Relaxed crystal structures

Mg2TaN3 (Cmc21), relaxed in r2SCANh:
{"group": "Cmc2_1", "cell": {"a": 10.11, "b": 5.932, "c": 5.246}, "sites": [["Mg", "8b", 0.1696, 0.1613, 0], ["Ta", "4a", 0, 0.3318, 0.4996], ["N", "4a", 0, 0.3502, 0.8762], ["N", "8b", 0.1557, 0.176, 0.3999]]}
